Relaxed crystal structures

Hf2Pt3Zn (P4mm), relaxed in r2SCAN:
{"group": "P4mm", "cell": {"a": 3.471, "c": 8.49}, "sites": [["Hf", "1a", 0, 0, 0], ["Hf", "1b", 0.5, 0.5, 0.481], ["Pt", "1a", 0, 0, 0.3328], ["Pt", "1a", 0, 0, 0.6718], ["Pt", "1b", 0.5, 0.5, 0.1337], ["Zn", "1b", 0.5, 0.5, 0.8114]]}

Hf2Pt3Zn (P-3m1), relaxed in r2SCAN:
{"group": "P-3m1", "cell": {"a": 4.635, "c": 5.521}, "sites": [["Zn", "1a", 0, 0, 0], ["Hf", "2d", "1/3", "2/3", 0.715], ["Pt", "1b", 0, 0, 0.5], ["Pt", "2d", "1/3", "2/3", 0.2238]]}

HfPt (P-3m1), no spin, relaxed in r2SCAN:
{"group": "P-3m1", "cell": {"a": 4.632, "c": 5.907}, "sites": [["Hf", "1a", 0, 0, 0], ["Hf", "2d", "1/3", "2/3", 0.6865], ["Pt", "1b", 0, 0, 0.5], ["Pt", "2d", "1/3", "2/3", 0.2229]]}

Hf3MoZn2 (P-3m1), relaxed in r2SCAN:
{"group": "P-3m1", "cell": {"a": 4.66, "c": 5.74}, "sites": [["Mo", "1a", 0, 0, 0], ["Hf", "1b", 0, 0, 0.5], ["Hf", "2d", "1/3", "2/3", 0.1702], ["Zn", "2d", "1/3", "2/3", 0.6804]]}
